Relaxed crystal structures

Hf7ZrO16 (P-1), relaxed in r2SCAN+rVV10:
{"group": "P-1", "cell": {"a": 8.484, "b": 8.485, "c": 9.444, "alpha": 110.96, "beta": 108.29, "gamma": 104.58}, "sites": [["Hf", "2i", 0.125, 0.1177, 0.2842], ["Hf", "2i", 0.1251, 0.6176, 0.7842], ["Hf", "2i", 0.1665, 0.4088, 0.0339], ["Hf", "2i", 0.1657, 0.9085, 0.5343], ["Hf", "2i", 0.3333, 0.0909, 0.9657], ["Hf", "2i", 0.3329, 0.5899, 0.4653], ["Hf", "2i", 0.3748, 0.3828, 0.7159], ["Zr", "2i", 0.3757, 0.8827, 0.2167], ["O", "2i", 0.089, 0.1335, 0.8818], ["O", "2i", 0.0892, 0.6334, 0.3818], ["O", "2i", 0.1099, 0.6461, 0.0156], ["O", "2i", 0.1108, 0.1478, 0.5171], ["O", "2i", 0.1303, 0.3438, 0.2331], ["O", "2i", 0.1303, 0.844, 0.733], ["O", "2i", 0.2515, 0.9584, 0.369], ["O", "2i", 0.2517, 0.4575, 0.8681], ["O", "2i", 0.248, 0.0436, 0.1318], ["O", "2i", 0.2481, 0.5422, 0.6318], ["O", "2i", 0.3681, 0.1558, 0.7665], ["O", "2i", 0.3693, 0.6542, 0.2667], ["O", "2i", 0.3891, 0.3525, 0.483], ["O", "2i", 0.389, 0.8525, 0.9819], ["O", "2i", 0.4093, 0.8649, 0.6174], ["O", "2i", 0.4109, 0.3662, 0.1174]]}

CsHf2(AsO4)3 (R-3c), relaxed in r2SCAN+rVV10:
{"group": "R-3c", "cell": {"a": 8.81, "c": 25.778}, "sites": [["Cs", "6b", 0, 0, 0], ["Hf", "12c", 0, 0, 0.1516], ["As", "18e", 0.2748, 0, 0.25], ["O", "36f", 0.0325, 0.2001, 0.8958], ["O", "36f", 0.0798, 0.2151, 0.1999]]}

Hf3GeO8 (I-42m), relaxed in r2SCAN+rVV10:
{"group": "I-42m", "cell": {"a": 4.974, "c": 10.403}, "sites": [["Hf", "2a", 0, 0, 0], ["Hf", "4d", 0, 0.5, 0.25], ["Ge", "2b", 0, 0, 0.5], ["O", "8i", 0.197, 0.197, 0.1594], ["O", "8i", 0.2147, 0.2147, 0.4108]]}

Hf3SnO8 (P-1), relaxed in r2SCAN+rVV10:
{"group": "P-1", "cell": {"a": 7.42, "b": 5.124, "c": 7.365, "alpha": 96.29, "beta": 86.76, "gamma": 94.59}, "sites": [["Hf", "2i", 0.119, 0.7235, 0.1603], ["Hf", "2i", 0.1689, 0.7189, 0.6236], ["Hf", "2i", 0.3438, 0.265, 0.8672], ["Sn", "2i", 0.3537, 0.2567, 0.3323], ["O", "2i", 0.0919, 0.0531, 0.7807], ["O", "2i", 0.1018, 0.4457, 0.3568], ["O", "2i", 0.1425, 0.5404, 0.8924], ["O", "2i", 0.2154, 0.9244, 0.4074], ["O", "2i", 0.279, 0.0476, 0.082], ["O", "2i", 0.3504, 0.4205, 0.5975], ["O", "2i", 0.3937, 0.5372, 0.1437], ["O", "2i", 0.4139, 0.9202, 0.7163]]}

HfSnO4 (Cmmm), relaxed in r2SCAN+rVV10:
{"group": "Cmmm", "cell": {"a": 6.759, "b": 6.812, "c": 3.198}, "sites": [["Hf", "2a", 0, 0, 0], ["Sn", "2c", 0.5, 0, 0.5], ["O", "4h", 0.1959, 0, 0.5], ["O", "4i", 0, 0.3061, 0]]}

HfSnO4 (P2/c), relaxed in r2SCAN+rVV10:
{"group": "P2/c", "cell": {"a": 4.821, "b": 5.719, "c": 5.221, "beta": 88.81}, "sites": [["Hf", "2e", 0, 0.1746, 0.25], ["Sn", "2f", 0.5, 0.6675, 0.25], ["O", "4g", 0.2724, 0.3934, 0.4257], ["O", "4g", 0.2281, 0.8927, 0.4177]]}
